Relaxed surfaces of Lu2Mo4O15 (P21/c)

Miller indices refer to the conventional cell with roughly a = 6.8 Å, b = 9.6 Å, c = 10.6 Å, beta = 104.9°. A slab's termination, or an adsorbate's site, needn't be the most stable one. Unless it was free, the lattice is the bulk crystal's, which may come from another functional.

A (100) slab (8 Lu, 16 Mo and 60 O atoms), relaxed in RPBE with the first 46 atoms held:
84
Lattice="9.6745 0 0 0 10.7063 0 0 0 29.3846" pbc="T T F"
O 3.62 0.162 10.765
O 1.217 5.515 10.765
O 8.458 3.48 11.547
O 6.054 8.834 11.547
Mo 2.352 4.434 11.585
Mo 2.485 9.787 11.585
O 8.112 0.098 11.967
O 6.399 5.451 11.967
O 5.165 2.131 12.163
O 9.347 7.484 12.163
O 1.371 0.073 12.558
Lu 9.463 1.761 12.585
O 1.481 3.252 12.601
O 3.466 5.426 12.558
Lu 5.048 7.115 12.585
O 3.356 8.605 12.601
Mo 5.657 2.154 13.84
O 7.406 2.216 13.841
Mo 8.855 7.507 13.84
O 7.106 7.569 13.841
O 5.083 0.663 14.598
O 9.429 6.016 14.598
O 4.837 3.642 14.692
O 0 8.995 14.692
O 0.246 1.268 14.786
O 4.591 6.621 14.786
O 2.268 5.069 15.543
Mo 4.017 5.13 15.544
O 2.569 10.422 15.543
Mo 0.82 10.483 15.544
Lu 4.626 0.17 16.8
O 6.208 1.858 16.826
O 8.194 4.032 16.784
Lu 0.211 5.523 16.8
O 8.304 7.211 16.826
O 6.318 9.385 16.784
O 4.51 5.153 17.222
O 0.327 10.506 17.222
O 3.275 1.833 17.418
O 1.562 7.186 17.418
Mo 7.322 2.85 17.799
O 1.217 3.804 17.838
Mo 7.19 8.203 17.799
O 3.62 9.157 17.838
O 8.458 1.769 18.619
O 6.054 7.123 18.619
O 1.118 5.305 5.342
Mo 1.533 5.215 6.994
O 3.242 5.249 7.121
O 0.496 0.666 7.536
O 0.896 3.551 7.774
O 0.826 6.644 7.914
O 3.073 1.575 8.381
Mo 1.279 1.85 8.477
O 6.325 0.376 9.69
O 6.216 3.528 9.704
O 8.133 5.731 9.714
O 8.278 8.914 9.709
Lu 4.653 1.883 9.836
Lu 0.129 7.248 9.788
O 0.674 1.707 10.146
O 3.319 3.578 10.375
O 1.616 8.833 10.359
Mo 7.297 4.526 10.707
Mo 7.203 9.912 10.704
Mo 2.366 2.725 18.68
Mo 2.46 8.111 18.678
O 6.453 3.804 19.025
O 8.156 9.059 19.01
O 5.511 0.224 19.239
Lu 9.49 0.049 19.548
Lu 4.966 5.39 19.596
O 1.488 1.555 19.695
O 3.441 3.723 19.676
O 3.296 6.906 19.67
O 1.379 9.11 19.68
Mo 6.116 0.081 20.908
O 7.91 0.356 21.004
O 5.663 5.993 21.471
O 5.733 9.086 21.611
O 5.333 1.265 21.848
O 8.079 7.389 22.264
Mo 6.37 7.423 22.391
O 5.956 7.332 24.042

A (100) slab with H added as an adsorbate (1 H, 8 Lu, 16 Mo and 60 O atoms, net moment 0.8 μB), relaxed in RPBE with the first 63 atoms held:
85
Lattice="9.6745 0 0 0 10.7063 0 0 0 29.3846" pbc="T T F"
O 1.118 5.305 4.092
Mo 1.533 5.215 5.744
O 3.242 5.249 5.871
O 0.496 0.666 6.286
O 0.896 3.551 6.524
O 0.826 6.644 6.664
O 3.073 1.575 7.131
Mo 1.279 1.85 7.227
O 6.325 0.376 8.44
O 6.216 3.528 8.454
O 8.133 5.731 8.464
Lu 0.129 7.248 8.538
O 8.278 8.914 8.459
Lu 4.653 1.883 8.586
O 0.674 1.707 8.896
O 3.319 3.578 9.125
O 1.616 8.833 9.109
O 3.62 0.162 9.515
Mo 7.297 4.526 9.457
O 1.217 5.515 9.515
Mo 7.203 9.912 9.454
O 8.458 3.48 10.297
Mo 2.352 4.434 10.335
O 6.054 8.834 10.297
Mo 2.485 9.787 10.335
O 8.112 0.098 10.717
O 6.399 5.451 10.717
O 5.165 2.131 10.913
O 9.347 7.484 10.913
O 1.371 0.073 11.308
Lu 9.463 1.761 11.335
O 3.466 5.426 11.308
Lu 5.048 7.115 11.335
O 1.481 3.252 11.351
O 3.356 8.605 11.351
Mo 5.657 2.154 12.59
O 7.406 2.216 12.591
Mo 8.855 7.507 12.59
O 7.106 7.569 12.591
O 5.083 0.663 13.348
O 9.429 6.016 13.348
O 4.837 3.642 13.442
O 0 8.995 13.442
O 0.246 1.268 13.536
O 4.591 6.621 13.536
O 2.268 5.069 14.293
Mo 4.017 5.13 14.294
O 2.569 10.422 14.293
Mo 0.82 10.483 14.294
Lu 4.626 0.17 15.55
O 8.194 4.032 15.534
Lu 0.211 5.523 15.55
O 6.318 9.385 15.534
O 6.208 1.858 15.576
O 8.304 7.211 15.576
O 4.51 5.153 15.972
O 0.327 10.506 15.972
O 3.275 1.833 16.168
O 1.562 7.186 16.168
Mo 7.322 2.85 16.549
Mo 7.19 8.203 16.549
O 1.217 3.804 16.588
O 3.62 9.157 16.588
O 8.501 1.787 17.315
Mo 2.366 2.725 17.425
O 6.12 7.079 17.409
Mo 2.462 8.11 17.423
O 6.471 3.792 17.809
O 8.166 9.054 17.757
O 5.524 0.238 17.996
Lu 9.508 0.052 18.243
Lu 4.966 5.366 18.275
O 3.442 3.727 18.423
O 3.311 6.907 18.415
O 1.382 9.1 18.44
O 1.497 1.556 18.45
Mo 6.141 0.095 19.665
O 7.943 0.354 19.726
O 5.561 5.998 20.249
O 5.757 9.088 20.364
O 5.373 1.271 20.633
Mo 5.644 7.448 21.333
O 7.355 7.512 22.194
O 4.39 7.537 22.479
H 7.458 7.034 23.035

A (100) slab with H added as an adsorbate (1 H, 8 Lu, 16 Mo and 60 O atoms, net moment 0.9 μB), relaxed in RPBE with the first 63 atoms held:
85
Lattice="9.6745 0 0 0 10.7063 0 0 0 29.3846" pbc="T T F"
O 1.118 5.305 4.092
Mo 1.533 5.215 5.744
O 3.242 5.249 5.871
O 0.496 0.666 6.286
O 0.896 3.551 6.524
O 0.826 6.644 6.664
O 3.073 1.575 7.131
Mo 1.279 1.85 7.227
O 6.325 0.376 8.44
O 6.216 3.528 8.454
O 8.133 5.731 8.464
Lu 0.129 7.248 8.538
O 8.278 8.914 8.459
Lu 4.653 1.883 8.586
O 0.674 1.707 8.896
O 3.319 3.578 9.125
O 1.616 8.833 9.109
O 3.62 0.162 9.515
Mo 7.297 4.526 9.457
O 1.217 5.515 9.515
Mo 7.203 9.912 9.454
O 8.458 3.48 10.297
Mo 2.352 4.434 10.335
O 6.054 8.834 10.297
Mo 2.485 9.787 10.335
O 8.112 0.098 10.717
O 6.399 5.451 10.717
O 5.165 2.131 10.913
O 9.347 7.484 10.913
O 1.371 0.073 11.308
Lu 9.463 1.761 11.335
O 3.466 5.426 11.308
Lu 5.048 7.115 11.335
O 1.481 3.252 11.351
O 3.356 8.605 11.351
Mo 5.657 2.154 12.59
O 7.406 2.216 12.591
Mo 8.855 7.507 12.59
O 7.106 7.569 12.591
O 5.083 0.663 13.348
O 9.429 6.016 13.348
O 4.837 3.642 13.442
O 0 8.995 13.442
O 0.246 1.268 13.536
O 4.591 6.621 13.536
O 2.268 5.069 14.293
Mo 4.017 5.13 14.294
O 2.569 10.422 14.293
Mo 0.82 10.483 14.294
Lu 4.626 0.17 15.55
O 8.194 4.032 15.534
Lu 0.211 5.523 15.55
O 6.318 9.385 15.534
O 6.208 1.858 15.576
O 8.304 7.211 15.576
O 4.51 5.153 15.972
O 0.327 10.506 15.972
O 3.275 1.833 16.168
O 1.562 7.186 16.168
Mo 7.322 2.85 16.549
Mo 7.19 8.203 16.549
O 1.217 3.804 16.588
O 3.62 9.157 16.588
O 8.499 1.786 17.317
Mo 2.367 2.726 17.426
O 6.119 7.078 17.406
Mo 2.461 8.111 17.423
O 6.472 3.792 17.807
O 8.17 9.052 17.755
O 5.53 0.232 17.984
Lu 9.505 0.054 18.25
Lu 4.973 5.371 18.299
O 3.444 3.728 18.422
O 3.311 6.909 18.413
O 1.38 9.101 18.44
O 1.498 1.557 18.45
Mo 6.135 0.1 19.66
O 7.946 0.333 19.737
O 5.554 6.022 20.252
O 5.73 9.115 20.383
O 5.373 1.298 20.604
Mo 5.427 7.481 21.336
O 3.983 7.598 22.224
O 6.914 7.535 22.533
H 7.522 8.295 22.551

A (100) slab (8 Lu, 16 Mo and 60 O atoms), relaxed in RPBE with the first 63 atoms held:
84
Lattice="9.6745 0 0 0 10.7063 0 0 0 29.3846" pbc="T T F"
O 1.118 5.305 4.092
Mo 1.533 5.215 5.744
O 3.242 5.249 5.871
O 0.496 0.666 6.286
O 0.896 3.551 6.524
O 0.826 6.644 6.664
O 3.073 1.575 7.131
Mo 1.279 1.85 7.227
O 6.325 0.376 8.44
O 6.216 3.528 8.454
O 8.133 5.731 8.464
Lu 0.129 7.248 8.538
O 8.278 8.914 8.459
Lu 4.653 1.883 8.586
O 0.674 1.707 8.896
O 3.319 3.578 9.125
O 1.616 8.833 9.109
O 3.62 0.162 9.515
Mo 7.297 4.526 9.457
O 1.217 5.515 9.515
Mo 7.203 9.912 9.454
O 8.458 3.48 10.297
Mo 2.352 4.434 10.335
O 6.054 8.834 10.297
Mo 2.485 9.787 10.335
O 8.112 0.098 10.717
O 6.399 5.451 10.717
O 5.165 2.131 10.913
O 9.347 7.484 10.913
O 1.371 0.073 11.308
Lu 9.463 1.761 11.335
O 3.466 5.426 11.308
Lu 5.048 7.115 11.335
O 1.481 3.252 11.351
O 3.356 8.605 11.351
Mo 5.657 2.154 12.59
O 7.406 2.216 12.591
Mo 8.855 7.507 12.59
O 7.106 7.569 12.591
O 5.083 0.663 13.348
O 9.429 6.016 13.348
O 4.837 3.642 13.442
O 0 8.995 13.442
O 0.246 1.268 13.536
O 4.591 6.621 13.536
O 2.268 5.069 14.293
Mo 4.017 5.13 14.294
O 2.569 10.422 14.293
Mo 0.82 10.483 14.294
Lu 4.626 0.17 15.55
O 8.194 4.032 15.534
Lu 0.211 5.523 15.55
O 6.318 9.385 15.534
O 6.208 1.858 15.576
O 8.304 7.211 15.576
O 4.51 5.153 15.972
O 0.327 10.506 15.972
O 3.275 1.833 16.168
O 1.562 7.186 16.168
Mo 7.322 2.85 16.549
Mo 7.19 8.203 16.549
O 1.217 3.804 16.588
O 3.62 9.157 16.588
O 8.499 1.78 17.311
Mo 2.368 2.727 17.43
O 6.119 7.082 17.408
Mo 2.463 8.109 17.428
O 8.16 9.075 17.744
O 6.463 3.787 17.798
O 5.509 0.228 17.976
Lu 9.501 0.057 18.283
O 1.495 1.558 18.449
O 3.444 3.724 18.425
Lu 4.979 5.38 18.358
O 3.31 6.906 18.413
O 1.382 9.108 18.43
Mo 6.122 0.088 19.643
O 7.912 0.384 19.726
O 5.651 5.991 20.241
O 5.759 9.088 20.344
O 5.331 1.262 20.59
O 8.102 7.371 20.955
Mo 6.396 7.424 21.124
O 6.023 7.357 22.786
